Relaxed surfaces of Pd2CuAg (P4/mmm)

Miller indices refer to the conventional cell with roughly a = 2.8 Å, c = 14.7 Å. A slab's termination, or an adsorbate's site, needn't be the most stable one. Unless it was free, the lattice is the bulk crystal's, which may come from another functional.

A (001) slab (2 Ag, 2 Cu and 4 Pd atoms), relaxed in r2SCAN+rVV10 with the first 3 atoms held:
8
Lattice="2.816 0 0 0 2.816 0 0 0 26.9369" pbc="T T F"
Ag 0 0 11.172
Pd 1.408 1.408 13.17
Cu 0 0 14.807
Ag 0 0 7.219
Pd 1.408 1.408 9.178
Pd 1.408 1.408 16.462
Cu 0 0 18.122
Pd 1.408 1.408 19.747

A (104) slab (10 Ag, 10 Cu and 20 Pd atoms), relaxed in r2SCAN+rVV10:
40
Lattice="2.816 0 0 0 18.3883 0 0 0 23.7322" pbc="T T F"
Pd 1.408 1.681 7.245
Ag 0 4.143 7.264
Pd 1.408 15.748 7.419
Cu 0 17.906 7.354
Pd 1.408 6.557 7.453
Ag 0 9.005 7.462
Pd 1.408 11.436 7.623
Cu 0 13.578 7.578
Pd 1.408 0.006 9.454
Ag 0 2.446 9.537
Cu 0 16.235 9.519
Pd 1.408 4.864 9.628
Ag 0 7.303 9.743
Cu 0 11.895 9.733
Pd 1.408 14.076 9.68
Pd 1.408 9.729 9.821
Pd 1.408 16.667 11.648
Ag 0 0.729 11.778
Cu 0 14.516 11.804
Pd 1.408 3.157 11.866
Cu 0 10.185 11.928
Pd 1.408 12.351 11.866
Ag 0 5.585 11.954
Pd 1.408 8.035 12.084
Pd 1.408 14.973 13.911
Cu 0 12.807 13.999
Ag 0 17.399 13.989
Pd 1.408 1.45 14.104
Pd 1.408 10.626 14.052
Ag 0 3.867 14.195
Cu 0 8.467 14.213
Pd 1.408 6.308 14.278
Pd 1.408 13.266 16.109
Cu 0 11.123 16.154
Pd 1.408 8.954 16.313
Ag 0 15.697 16.271
Pd 1.408 18.144 16.279
Cu 0 6.796 16.378
Ag 0 2.17 16.468
Pd 1.408 4.633 16.487

A (103) slab (20 Ag, 20 Cu and 40 Pd atoms), relaxed in r2SCAN+rVV10:
80
Lattice="2.816 0 0 0 33.6226 0 0 0 26.5731" pbc="T T F"
Pd 1.408 33.022 7.484
Cu 0 13.833 7.721
Cu 0 30.87 7.718
Pd 1.408 11.712 7.881
Ag 0 9.291 8.043
Pd 1.408 28.752 8.129
Ag 0 26.299 8.232
Pd 1.408 6.857 8.36
Ag 0 4.434 8.533
Pd 1.408 23.858 8.501
Ag 0 21.448 8.608
Pd 1.408 19.009 8.836
Pd 1.408 2.002 8.854
Cu 0 16.865 9.089
Cu 0 33.572 9.521
Pd 1.408 14.796 9.575
Pd 1.408 31.435 9.786
Cu 0 12.558 9.905
Cu 0 29.32 10.198
Pd 1.408 10.386 10.283
Ag 0 7.943 10.512
Pd 1.408 27.208 10.504
Ag 0 24.803 10.693
Pd 1.408 5.504 10.755
Pd 1.408 22.392 10.887
Ag 0 19.971 11.045
Ag 0 3.116 11.055
Pd 1.408 17.505 11.179
Pd 1.408 0.748 11.467
Cu 0 15.4 11.644
Cu 0 32.23 11.826
Pd 1.408 13.258 11.959
Pd 1.408 30.102 12.219
Cu 0 11.117 12.311
Cu 0 27.951 12.554
Pd 1.408 8.991 12.711
Ag 0 6.538 12.941
Pd 1.408 25.814 12.916
Ag 0 23.399 13.136
Pd 1.408 4.16 13.287
Pd 1.408 20.972 13.287
Ag 0 18.545 13.437
Ag 0 1.782 13.632
Pd 1.408 16.129 13.657
Pd 1.408 32.952 13.862
Cu 0 13.993 14.019
Cu 0 30.826 14.262
Pd 1.408 11.842 14.354
Pd 1.408 28.685 14.614
Cu 0 9.714 14.747
Cu 0 26.543 14.929
Pd 1.408 7.573 15.106
Pd 1.408 24.438 15.394
Ag 0 5.205 15.518
Ag 0 21.973 15.528
Pd 1.408 19.552 15.686
Pd 1.408 2.817 15.819
Ag 0 17.14 15.88
Ag 0 0.377 16.062
Pd 1.408 14.736 16.069
Pd 1.408 31.557 16.29
Cu 0 12.623 16.375
Cu 0 29.385 16.668
Pd 1.408 10.508 16.787
Pd 1.408 27.147 16.998
Cu 0 8.372 17.052
Cu 0 25.078 17.484
Pd 1.408 6.319 17.719
Pd 1.408 22.934 17.737
Ag 0 3.887 18.04
Ag 0 20.496 17.965
Pd 1.408 18.086 18.072
Pd 1.408 1.464 18.213
Ag 0 15.644 18.341
Pd 1.408 13.191 18.444
Ag 0 32.652 18.53
Pd 1.408 30.231 18.692
Cu 0 11.074 18.855
Cu 0 28.111 18.852
Pd 1.408 8.922 19.089

A (102) slab (8 Ag, 8 Cu and 16 Pd atoms), relaxed in r2SCAN+rVV10:
32
Lattice="2.816 0 0 0 15.5875 0 0 0 24.6501" pbc="T T F"
Pd 1.408 10.055 7.372
Ag 0 7.64 7.753
Cu 0 14.946 7.794
Pd 1.408 12.856 8.249
Pd 1.408 5.321 8.481
Ag 0 2.947 8.887
Cu 0 10.969 9.278
Pd 1.408 0.607 9.491
Pd 1.408 8.886 9.841
Cu 0 14.077 10.112
Ag 0 6.597 10.511
Pd 1.408 4.221 11.026
Pd 1.408 12.133 11.059
Ag 0 1.863 11.558
Cu 0 10.003 11.666
Pd 1.408 15.018 12.101
Pd 1.408 8.017 12.549
Cu 0 13.033 12.985
Ag 0 5.585 13.092
Pd 1.408 3.226 13.624
Pd 1.408 10.903 13.591
Ag 0 0.851 14.139
Cu 0 8.958 14.538
Pd 1.408 14.15 14.809
Pd 1.408 6.841 15.159
Cu 0 12.066 15.372
Ag 0 4.501 15.763
Pd 1.408 2.127 16.169
Pd 1.408 10.179 16.401
Cu 0 8.089 16.856
Ag 0 15.395 16.897
Pd 1.408 12.98 17.278

A (110) slab (12 Ag, 12 Cu and 24 Pd atoms), relaxed in r2SCAN+rVV10:
48
Lattice="3.9824 0 0 0 14.5345 0 0 0 24.3561" pbc="T T F"
Pd 0 0 7.201
Pd 0 3.209 7.219
Ag 1.991 5.254 7.154
Ag 1.991 9.281 7.154
Pd 0 11.325 7.219
Cu 1.991 1.611 7.273
Pd 0 7.267 7.259
Cu 1.991 12.924 7.273
Pd 1.991 0 9.228
Cu 0 1.642 9.209
Pd 1.991 3.298 9.191
Ag 0 5.269 9.165
Pd 1.991 7.267 9.179
Ag 0 9.266 9.165
Pd 1.991 11.236 9.191
Cu 0 12.893 9.209
Pd 0 0 11.201
Cu 1.991 1.662 11.186
Pd 0 3.296 11.188
Ag 1.991 5.291 11.177
Pd 0 7.267 11.178
Ag 1.991 9.244 11.177
Pd 0 11.238 11.188
Cu 1.991 12.873 11.186
Pd 1.991 0 13.155
Cu 0 1.662 13.17
Pd 1.991 3.296 13.168
Ag 0 5.291 13.179
Pd 1.991 7.267 13.178
Ag 0 9.244 13.179
Pd 1.991 11.238 13.168
Cu 0 12.873 13.17
Pd 0 0 15.128
Cu 1.991 1.642 15.147
Cu 1.991 12.893 15.147
Pd 0 3.298 15.165
Ag 1.991 5.269 15.191
Pd 0 7.267 15.177
Ag 1.991 9.266 15.191
Pd 0 11.236 15.165
Cu 0 1.611 17.083
Pd 1.991 3.209 17.137
Pd 1.991 7.267 17.097
Pd 1.991 11.325 17.137
Cu 0 12.924 17.083
Pd 1.991 0 17.155
Ag 0 5.254 17.202
Ag 0 9.281 17.202
